Relaxed structures: P6/mmm NbAu2(11-20) on P-6m2 WC(10-10)

3 cells of NbAu2(11-20) on 8 of WC(10-10), with [0001] along [1-213]; the film is strained by +1.4% and −1.7% in the plane and +0.2% along its normal. The learned potential PET-MAD placed the film on the substrate, for up to three pairs of terminations. DFT then relaxed up to 6 Å on each side of the interface, with the rest of the substrate held and the rest of the film rigid, and the same atoms of each slab alone.

The interface (30 Au, 40 C, 15 Nb and 40 W atoms), relaxed in r2SCAN+rVV10:
125
Lattice="5.6658 5.8098 0 -5.6658 5.8098 0 0 0 35.84" pbc="T T F"
W -0.002 2.905 6.854
W 2.83 2.905 6.854
W -2.835 5.809 6.854
W -0.002 5.809 6.854
W 2.83 5.809 6.854
W 5.663 5.809 6.854
W -0.002 8.714 6.854
W 2.83 8.714 6.854
C 1.413 1.452 7.581
C -1.42 4.357 7.581
C 1.413 4.357 7.581
C 4.246 4.357 7.581
C -1.42 7.262 7.581
C 1.413 7.262 7.581
C 4.246 7.262 7.581
C 1.413 10.167 7.581
W -0.001 1.452 9.285
W -2.834 4.357 9.285
W -0.002 4.357 9.285
W 2.831 4.357 9.285
W -2.834 7.262 9.285
W -0.001 7.262 9.285
W 2.831 7.262 9.285
W -0.001 10.167 9.285
C -1.421 2.905 10.141
C 1.411 2.905 10.141
C -4.254 5.81 10.141
C -1.421 5.81 10.141
C 1.411 5.81 10.141
C 4.244 5.81 10.141
C -1.422 8.715 10.141
C 1.411 8.715 10.141
W 0 0 11.816
W -2.833 2.905 11.816
W 0 2.905 11.816
W 2.833 2.905 11.816
W -2.833 5.81 11.816
W 0 5.81 11.816
W 2.833 5.81 11.816
W 0 8.715 11.816
C -1.416 1.453 12.654
C 1.416 1.452 12.654
C -4.249 4.357 12.654
C -1.416 4.357 12.654
C 1.416 4.357 12.654
C 4.249 4.357 12.654
C -1.416 7.262 12.654
C 1.416 7.262 12.654
W 0.003 1.452 14.323
W -2.832 4.362 14.319
W 0.006 4.359 14.326
W 2.838 4.359 14.338
W -2.83 7.266 14.328
W 0.003 7.263 14.332
W 2.836 7.259 14.333
W 0.001 10.162 14.329
C -1.407 2.904 15.141
C -1.419 5.812 15.144
C 1.428 2.912 15.167
C -4.25 5.806 15.155
C 1.426 5.808 15.188
C 4.254 5.813 15.173
C -1.413 8.715 15.177
C 1.415 8.706 15.17
W -2.818 2.902 16.82
W 0.006 2.902 16.814
W -2.831 5.8 16.822
W 0.008 5.798 16.841
W 0.003 11.607 16.831
W 2.845 5.809 16.879
W -2.827 8.71 16.864
W 0.014 8.703 16.872
C 1.367 1.447 17.46
C -4.221 4.359 17.521
C -1.403 4.354 17.484
C -1.423 7.248 17.509
C -1.406 10.164 17.541
C -1.451 1.494 17.598
C 1.382 4.373 17.68
C 1.463 7.24 17.739
Au 0.077 1.327 19.425
Nb -1.065 4.167 19.44
Nb 1.036 5.958 19.543
Nb 2.843 7.762 19.504
Au 1.942 3.22 19.602
Au -3.84 4.977 19.569
Au 3.921 5.043 19.555
Au -1.882 6.963 19.57
Au 0.016 8.832 19.722
Au -0.913 2.091 21.84
Au -2.809 4.034 21.873
Au 0.926 4.067 21.919
Au 2.89 5.94 21.862
Au -0.943 5.995 21.88
Nb -3.781 6.999 21.852
Nb -1.894 8.898 21.919
Nb 0.032 10.847 21.915
Au 1.01 7.868 21.96
Au 0.023 1.147 24.198
Au 1.912 3.084 24.198
Nb -0.927 4.051 24.198
Au -3.758 5.025 24.198
Au 3.8 5.021 24.198
Nb 0.962 5.988 24.198
Au -1.869 6.962 24.198
Nb 2.85 7.924 24.198
Au 0.019 8.898 24.198
Au -0.908 2.118 26.493
Au -2.827 4.057 26.495
Au 0.981 4.055 26.493
Au -0.939 5.994 26.495
Au 2.869 5.991 26.493
Au 0.95 7.93 26.495
Nb -3.763 6.959 26.605
Nb -1.875 8.895 26.605
Nb 0.014 10.832 26.605
Nb -0.924 4.057 28.647
Nb 0.964 5.994 28.647
Nb 2.853 7.93 28.647
Au -0.022 1.244 28.964
Au 1.867 3.18 28.964
Au -3.706 4.949 28.961
Au 3.755 5.117 28.964
Au -1.817 6.886 28.961
Au 0.071 8.822 28.961

The strained slab of P6/mmm NbAu2(11-20) alone (30 Au and 15 Nb atoms), relaxed in r2SCAN+rVV10:
45
Lattice="5.6658 5.8098 0 -5.6658 5.8098 0 0 0 23.04" pbc="T T F"
Au 0.329 0.994 6.778
Au 2.224 2.925 6.784
Au -3.388 4.707 6.785
Au 4.109 4.865 6.78
Au -1.494 6.638 6.779
Au 0.392 8.577 6.782
Nb -0.58 3.816 7.095
Nb 1.306 5.75 7.094
Nb 3.193 7.687 7.096
Nb -3.415 6.717 9.092
Nb -1.526 8.658 9.094
Nb 0.362 10.591 9.095
Au -0.565 1.874 9.228
Au -2.487 3.815 9.228
Au 1.323 3.811 9.228
Au 3.212 5.748 9.228
Au -0.6 5.753 9.228
Au 1.289 7.689 9.228
Au 0.365 0.906 11.525
Au 2.253 2.843 11.525
Nb -0.585 3.81 11.525
Au -3.416 4.784 11.524
Au 4.142 4.779 11.525
Nb 1.304 5.746 11.525
Au -1.528 6.72 11.524
Nb 3.192 7.683 11.525
Au 0.361 8.657 11.524
Au -0.566 1.877 13.82
Au -2.486 3.816 13.822
Au 1.323 3.813 13.82
Au 3.211 5.75 13.82
Au -0.597 5.753 13.822
Au 1.292 7.689 13.822
Nb -3.421 6.717 13.932
Nb -1.533 8.654 13.932
Nb 0.356 10.591 13.932
Nb -0.583 3.816 15.974
Nb 1.306 5.752 15.974
Nb 3.194 7.689 15.974
Au 0.32 1.002 16.291
Au 2.209 2.939 16.291
Au -3.364 4.708 16.288
Au 4.097 4.875 16.291
Au -1.476 6.644 16.288
Au 0.413 8.581 16.288
